Relaxed structures: CsNa2H3

In CsNa2H3, one Na atom in 18 was replaced by Li, Ca or Pb. All runs used one cell of 54 atoms, in which the atoms and the lattice relaxed.

CsNa2H3 (Immm), relaxed in r2SCAN+rVV10 (our DFT code):
{"group": "Immm", "cell": {"a": 4.189, "b": 4.692, "c": 11.687}, "sites": [["Cs", "2a", 0, 0, 0], ["H", "2c", 0, 0, 0.5], ["H", "4j", 0, 0.5, 0.2744], ["Na", "4i", 0, 0, 0.3095]]}

Li substituting for Na in CsNa2H3 (Immm), 1 in 18, relaxed in r2SCAN (our DFT code):
{"group": "Imm2", "cell": {"a": 12.666, "b": 14.053, "c": 11.692}, "sites": [["Cs", "2b", 0, 0.5, 0.6638], ["Cs", "4c", 0.1661, 0, 0.1673], ["Cs", "4d", 0, 0.1661, 0.6676], ["Cs", "8e", 0.1658, 0.3343, 0.1695], ["H", "2a", 0, 0, 0.3921], ["H", "2a", 0, 0, 0.9385], ["H", "2b", 0, 0.5, 0.1827], ["H", "4c", 0.1529, 0.5, 0.4254], ["H", "4c", 0.1654, 0, 0.6663], ["H", "4c", 0.1661, 0.5, 0.8979], ["H", "4d", 0, 0.1657, 0.1667], ["H", "4d", 0, 0.333, 0.9429], ["H", "4d", 0, 0.3375, 0.3881], ["H", "8e", 0.1656, 0.1673, 0.4386], ["H", "8e", 0.1659, 0.3344, 0.6665], ["H", "8e", 0.1681, 0.1651, 0.8955], ["Li", "2b", 0, 0.5, 0.353], ["Na", "2b", 0, 0.5, 0.9816], ["Na", "4c", 0.1661, 0, 0.4763], ["Na", "4c", 0.1692, 0, 0.8564], ["Na", "4d", 0, 0.1659, 0.9769], ["Na", "4d", 0, 0.1673, 0.3565], ["Na", "8e", 0.1629, 0.3352, 0.4742], ["Na", "8e", 0.1667, 0.3331, 0.8587]]}

Li substituting for Na in CsNa2H3 (Immm), 1 in 18, relaxed in PBEsol (our DFT code):
{"group": "Imm2", "cell": {"a": 12.27, "b": 14.126, "c": 11.705}, "sites": [["Cs", "2a", 0, 0, 0.6646], ["Cs", "4c", 0.166, 0.5, 0.1669], ["Cs", "4d", 0, 0.3336, 0.6678], ["Cs", "8e", 0.1658, 0.1654, 0.1694], ["H", "2a", 0, 0, 0.184], ["H", "2b", 0, 0.5, 0.3823], ["H", "2b", 0, 0.5, 0.9475], ["H", "4c", 0.1514, 0, 0.4322], ["H", "4c", 0.1649, 0.5, 0.6662], ["H", "4c", 0.1662, 0, 0.889], ["H", "4d", 0, 0.162, 0.3797], ["H", "4d", 0, 0.1664, 0.951], ["H", "4d", 0, 0.3339, 0.1668], ["H", "8e", 0.1653, 0.3327, 0.4473], ["H", "8e", 0.1662, 0.1654, 0.6665], ["H", "8e", 0.1678, 0.3346, 0.8874], ["Li", "2a", 0, 0, 0.354], ["Na", "2a", 0, 0, 0.9823], ["Na", "4c", 0.1656, 0.5, 0.4769], ["Na", "4c", 0.1693, 0.5, 0.8555], ["Na", "4d", 0, 0.3325, 0.3556], ["Na", "4d", 0, 0.3338, 0.9778], ["Na", "8e", 0.1627, 0.1648, 0.475], ["Na", "8e", 0.1669, 0.1668, 0.8579]]}

Li substituting for Na in CsNa2H3 (Immm), 1 in 18, relaxed in r2SCAN+rVV10 (our DFT code):
{"group": "Imm2", "cell": {"a": 12.627, "b": 13.925, "c": 11.576}, "sites": [["Cs", "2b", 0, 0.5, 0.6642], ["Cs", "4c", 0.166, 0, 0.167], ["Cs", "4d", 0, 0.1663, 0.6678], ["Cs", "8e", 0.1661, 0.3345, 0.1692], ["H", "2a", 0, 0, 0.3925], ["H", "2a", 0, 0, 0.9377], ["H", "2b", 0, 0.5, 0.1829], ["H", "4c", 0.1535, 0.5, 0.4245], ["H", "4c", 0.165, 0, 0.6664], ["H", "4c", 0.1663, 0.5, 0.8992], ["H", "4d", 0, 0.166, 0.1666], ["H", "4d", 0, 0.3332, 0.9416], ["H", "4d", 0, 0.3384, 0.3889], ["H", "8e", 0.1654, 0.1675, 0.4379], ["H", "8e", 0.1661, 0.3345, 0.6666], ["H", "8e", 0.168, 0.1652, 0.8964], ["Li", "2b", 0, 0.5, 0.3531], ["Na", "2b", 0, 0.5, 0.9817], ["Na", "4c", 0.1657, 0, 0.4762], ["Na", "4c", 0.169, 0, 0.8565], ["Na", "4d", 0, 0.1661, 0.9767], ["Na", "4d", 0, 0.1677, 0.3566], ["Na", "8e", 0.1631, 0.3354, 0.4742], ["Na", "8e", 0.1669, 0.3331, 0.8588]]}

Li substituting for Na in CsNa2H3 (Immm), 1 in 18, relaxed in HSE06 (VASP):
{"group": "Imm2", "cell": {"a": 12.534, "b": 14.185, "c": 11.805}, "sites": [["Cs", "2a", 0, 0, 0.6634], ["Cs", "4c", 0.166, 0.5, 0.1673], ["Cs", "4d", 0, 0.3336, 0.6674], ["Cs", "8e", 0.1656, 0.1653, 0.17], ["H", "2a", 0, 0, 0.1837], ["H", "2b", 0, 0.5, 0.3873], ["H", "2b", 0, 0.5, 0.9436], ["H", "4c", 0.1512, 0, 0.4281], ["H", "4c", 0.165, 0.5, 0.6662], ["H", "4c", 0.1661, 0, 0.8936], ["H", "4d", 0, 0.1633, 0.3842], ["H", "4d", 0, 0.1668, 0.9471], ["H", "4d", 0, 0.3342, 0.1668], ["H", "8e", 0.1656, 0.3328, 0.4429], ["H", "8e", 0.166, 0.1653, 0.6664], ["H", "8e", 0.168, 0.335, 0.8912], ["Li", "2a", 0, 0, 0.3534], ["Na", "2a", 0, 0, 0.9814], ["Na", "4c", 0.1659, 0.5, 0.4767], ["Na", "4c", 0.1691, 0.5, 0.8558], ["Na", "4d", 0, 0.3328, 0.3561], ["Na", "4d", 0, 0.334, 0.9774], ["Na", "8e", 0.1628, 0.165, 0.4744], ["Na", "8e", 0.1668, 0.1668, 0.8584]]}

Ca substituting for Na in CsNa2H3 (Immm), 1 in 18, spin-polarized, relaxed in r2SCAN (our DFT code):
{"group": "Imm2", "cell": {"a": 12.643, "b": 14.207, "c": 11.956}, "sites": [["Ca", "2b", 0, 0.5, 0.362], ["Cs", "2b", 0, 0.5, 0.6829], ["Cs", "4c", 0.1667, 0, 0.1631], ["Cs", "4d", 0, 0.1662, 0.6709], ["Cs", "8e", 0.1703, 0.3314, 0.1565], ["H", "2a", 0, 0, 0.3796], ["H", "2a", 0, 0, 0.9369], ["H", "2b", 0, 0.5, 0.1733], ["H", "4c", 0.1521, 0.5, 0.4626], ["H", "4c", 0.1581, 0, 0.6615], ["H", "4c", 0.1688, 0.5, 0.8973], ["H", "4d", 0, 0.1677, 0.1641], ["H", "4d", 0, 0.3339, 0.9388], ["H", "4d", 0, 0.3395, 0.3892], ["H", "8e", 0.1633, 0.1686, 0.4409], ["H", "8e", 0.1657, 0.3333, 0.6686], ["H", "8e", 0.1691, 0.1649, 0.8933], ["Na", "2b", 0, 0.5, 0.9817], ["Na", "4c", 0.1619, 0, 0.4742], ["Na", "4c", 0.1722, 0, 0.8514], ["Na", "4d", 0, 0.165, 0.9748], ["Na", "4d", 0, 0.1669, 0.3531], ["Na", "8e", 0.1676, 0.3317, 0.4793], ["Na", "8e", 0.1687, 0.3327, 0.8568]]}

Ca substituting for Na in CsNa2H3 (Immm), 1 in 18, spin-polarized, relaxed in PBEsol (our DFT code):
{"group": "Imm2", "cell": {"a": 12.197, "b": 14.275, "c": 11.993}, "sites": [["Ca", "2b", 0, 0.5, 0.3553], ["Cs", "2b", 0, 0.5, 0.6821], ["Cs", "4c", 0.1669, 0, 0.1632], ["Cs", "4d", 0, 0.1653, 0.6725], ["Cs", "8e", 0.1707, 0.3314, 0.1589], ["H", "2a", 0, 0, 0.3691], ["H", "2a", 0, 0, 0.9461], ["H", "2b", 0, 0.5, 0.1697], ["H", "4c", 0.1522, 0.5, 0.4617], ["H", "4c", 0.1634, 0, 0.6634], ["H", "4c", 0.1701, 0.5, 0.8871], ["H", "4d", 0, 0.1679, 0.1649], ["H", "4d", 0, 0.335, 0.9497], ["H", "4d", 0, 0.3416, 0.3779], ["H", "8e", 0.1623, 0.1689, 0.4506], ["H", "8e", 0.1663, 0.3331, 0.6686], ["H", "8e", 0.1696, 0.1649, 0.8852], ["Na", "2b", 0, 0.5, 0.9799], ["Na", "4c", 0.161, 0, 0.4756], ["Na", "4c", 0.1707, 0, 0.8529], ["Na", "4d", 0, 0.166, 0.9767], ["Na", "4d", 0, 0.166, 0.3527], ["Na", "8e", 0.1667, 0.3315, 0.4804], ["Na", "8e", 0.1688, 0.3329, 0.8567]]}

Ca substituting for Na in CsNa2H3 (Immm), 1 in 18, spin-polarized, relaxed in r2SCAN+rVV10 (our DFT code):
{"group": "Imm2", "cell": {"a": 12.561, "b": 14.116, "c": 11.842}, "sites": [["Ca", "2b", 0, 0.5, 0.3621], ["Cs", "2b", 0, 0.5, 0.6831], ["Cs", "4c", 0.1672, 0, 0.1632], ["Cs", "4d", 0, 0.1659, 0.6711], ["Cs", "8e", 0.1702, 0.3311, 0.1568], ["H", "2a", 0, 0, 0.3797], ["H", "2a", 0, 0, 0.9359], ["H", "2b", 0, 0.5, 0.1728], ["H", "4c", 0.1531, 0.5, 0.4627], ["H", "4c", 0.1587, 0, 0.6617], ["H", "4c", 0.1686, 0.5, 0.897], ["H", "4d", 0, 0.1675, 0.164], ["H", "4d", 0, 0.3338, 0.939], ["H", "4d", 0, 0.3389, 0.3891], ["H", "8e", 0.1635, 0.1684, 0.4409], ["H", "8e", 0.1653, 0.3334, 0.6685], ["H", "8e", 0.1692, 0.165, 0.8931], ["Na", "2b", 0, 0.5, 0.982], ["Na", "4c", 0.1622, 0, 0.4742], ["Na", "4c", 0.1727, 0, 0.8516], ["Na", "4d", 0, 0.1649, 0.9747], ["Na", "4d", 0, 0.1668, 0.3531], ["Na", "8e", 0.1676, 0.3314, 0.4794], ["Na", "8e", 0.1685, 0.3327, 0.8568]]}

Ca substituting for Na in CsNa2H3 (Immm), 1 in 18, spin-polarized, relaxed in HSE06 (VASP):
{"group": "Imm2", "cell": {"a": 12.56, "b": 14.283, "c": 12.065}, "sites": [["Ca", "2b", 0, 0.5, 0.3603], ["Cs", "2b", 0, 0.5, 0.6838], ["Cs", "4c", 0.167, 0, 0.1628], ["Cs", "4d", 0, 0.1658, 0.6713], ["Cs", "8e", 0.1701, 0.3314, 0.1565], ["H", "2a", 0, 0, 0.3766], ["H", "2a", 0, 0, 0.9397], ["H", "2b", 0, 0.5, 0.1726], ["H", "4c", 0.1504, 0.5, 0.4648], ["H", "4c", 0.1587, 0, 0.6615], ["H", "4c", 0.169, 0.5, 0.8944], ["H", "4d", 0, 0.1674, 0.1643], ["H", "4d", 0, 0.3338, 0.9422], ["H", "4d", 0, 0.3403, 0.3833], ["H", "8e", 0.1628, 0.1689, 0.4444], ["H", "8e", 0.1657, 0.3329, 0.6688], ["H", "8e", 0.1696, 0.1643, 0.8912], ["Na", "2b", 0, 0.5, 0.9812], ["Na", "4c", 0.1618, 0, 0.4746], ["Na", "4c", 0.1712, 0, 0.8513], ["Na", "4d", 0, 0.165, 0.9756], ["Na", "4d", 0, 0.1665, 0.3527], ["Na", "8e", 0.1671, 0.3316, 0.4796], ["Na", "8e", 0.1689, 0.3324, 0.8567]]}

Pb substituting for Na in CsNa2H3 (Immm), 1 in 18, spin-polarized, relaxed in r2SCAN (our DFT code):
{"group": "Imm2", "cell": {"a": 12.593, "b": 14.279, "c": 12.003}, "sites": [["Cs", "2b", 0, 0.5, 0.6639], ["Cs", "4c", 0.167, 0, 0.1772], ["Cs", "4d", 0, 0.1615, 0.6704], ["Cs", "8e", 0.1714, 0.3265, 0.1569], ["H", "2a", 0, 0, 0.3982], ["H", "2a", 0, 0, 0.9361], ["H", "2b", 0, 0.5, 0.1593], ["H", "4c", 0.1676, 0.5, 0.8919], ["H", "4c", 0.1709, 0, 0.6673], ["H", "4c", 0.1859, 0.5, 0.4875], ["H", "4d", 0, 0.1647, 0.1658], ["H", "4d", 0, 0.3332, 0.9447], ["H", "4d", 0, 0.3354, 0.3714], ["H", "8e", 0.1621, 0.3295, 0.6678], ["H", "8e", 0.1653, 0.1686, 0.4413], ["H", "8e", 0.1677, 0.1673, 0.8889], ["Na", "2b", 0, 0.5, 0.9672], ["Na", "4c", 0.167, 0, 0.4784], ["Na", "4c", 0.1733, 0, 0.8606], ["Na", "4d", 0, 0.1624, 0.9753], ["Na", "4d", 0, 0.1658, 0.3562], ["Na", "8e", 0.1659, 0.3314, 0.8557], ["Na", "8e", 0.1681, 0.3378, 0.4771], ["Pb", "2b", 0, 0.5, 0.3316]]}

Pb substituting for Na in CsNa2H3 (Immm), 1 in 18, spin-polarized, relaxed in PBEsol (our DFT code):
{"group": "Imm2", "cell": {"a": 12.234, "b": 14.261, "c": 12.004}, "sites": [["Cs", "2a", 0, 0, 0.6695], ["Cs", "4c", 0.1673, 0.5, 0.1738], ["Cs", "4d", 0, 0.338, 0.6713], ["Cs", "8e", 0.1707, 0.172, 0.1576], ["H", "2a", 0, 0, 0.1581], ["H", "2b", 0, 0.5, 0.3884], ["H", "2b", 0, 0.5, 0.9425], ["H", "4c", 0.1685, 0, 0.8856], ["H", "4c", 0.1693, 0.5, 0.6664], ["H", "4c", 0.1766, 0, 0.4886], ["H", "4d", 0, 0.1636, 0.3665], ["H", "4d", 0, 0.1674, 0.9493], ["H", "4d", 0, 0.3348, 0.1656], ["H", "8e", 0.1633, 0.1702, 0.6683], ["H", "8e", 0.1644, 0.331, 0.4488], ["H", "8e", 0.1692, 0.3341, 0.8838], ["Na", "2a", 0, 0, 0.969], ["Na", "4c", 0.1661, 0.5, 0.4786], ["Na", "4c", 0.176, 0.5, 0.8584], ["Na", "4d", 0, 0.3345, 0.355], ["Na", "4d", 0, 0.3378, 0.9759], ["Na", "8e", 0.1663, 0.1633, 0.4783], ["Na", "8e", 0.1672, 0.1689, 0.8555], ["Pb", "2a", 0, 0, 0.3328]]}

Pb substituting for Na in CsNa2H3 (Immm), 1 in 18, spin-polarized, relaxed in r2SCAN+rVV10 (our DFT code):
{"group": "Imm2", "cell": {"a": 12.489, "b": 14.188, "c": 11.901}, "sites": [["Cs", "2b", 0, 0.5, 0.6656], ["Cs", "4c", 0.167, 0, 0.1769], ["Cs", "4d", 0, 0.1611, 0.6707], ["Cs", "8e", 0.171, 0.3266, 0.1567], ["H", "2a", 0, 0, 0.3982], ["H", "2a", 0, 0, 0.9358], ["H", "2b", 0, 0.5, 0.1573], ["H", "4c", 0.1677, 0.5, 0.8914], ["H", "4c", 0.1714, 0, 0.6675], ["H", "4c", 0.1835, 0.5, 0.488], ["H", "4d", 0, 0.1646, 0.1657], ["H", "4d", 0, 0.3328, 0.944], ["H", "4d", 0, 0.335, 0.3718], ["H", "8e", 0.1621, 0.3294, 0.6677], ["H", "8e", 0.1653, 0.1684, 0.4418], ["H", "8e", 0.1684, 0.167, 0.8889], ["Na", "2b", 0, 0.5, 0.967], ["Na", "4c", 0.1672, 0, 0.4786], ["Na", "4c", 0.1746, 0, 0.8605], ["Na", "4d", 0, 0.1623, 0.975], ["Na", "4d", 0, 0.1653, 0.3562], ["Na", "8e", 0.1662, 0.3313, 0.8556], ["Na", "8e", 0.167, 0.3374, 0.4772], ["Pb", "2b", 0, 0.5, 0.3314]]}

Pb substituting for Na in CsNa2H3 (Immm), 1 in 18, spin-polarized, relaxed in HSE06 (VASP):
{"group": "Imm2", "cell": {"a": 12.534, "b": 14.351, "c": 12.092}, "sites": [["Cs", "2a", 0, 0, 0.664], ["Cs", "4c", 0.1674, 0.5, 0.1764], ["Cs", "4d", 0, 0.3383, 0.6704], ["Cs", "8e", 0.1717, 0.1736, 0.1575], ["H", "2a", 0, 0, 0.1608], ["H", "2b", 0, 0.5, 0.3953], ["H", "2b", 0, 0.5, 0.9382], ["H", "4c", 0.1676, 0, 0.8895], ["H", "4c", 0.1703, 0.5, 0.6668], ["H", "4c", 0.1855, 0, 0.4878], ["H", "4d", 0, 0.1641, 0.3679], ["H", "4d", 0, 0.1665, 0.948], ["H", "4d", 0, 0.3356, 0.1658], ["H", "8e", 0.1621, 0.1705, 0.668], ["H", "8e", 0.1653, 0.331, 0.444], ["H", "8e", 0.1673, 0.3327, 0.8866], ["Na", "2a", 0, 0, 0.9684], ["Na", "4c", 0.1669, 0.5, 0.4784], ["Na", "4c", 0.1731, 0.5, 0.8601], ["Na", "4d", 0, 0.3341, 0.356], ["Na", "4d", 0, 0.3378, 0.9756], ["Na", "8e", 0.1657, 0.1685, 0.8557], ["Na", "8e", 0.1688, 0.1624, 0.4773], ["Pb", "2a", 0, 0, 0.3317]]}
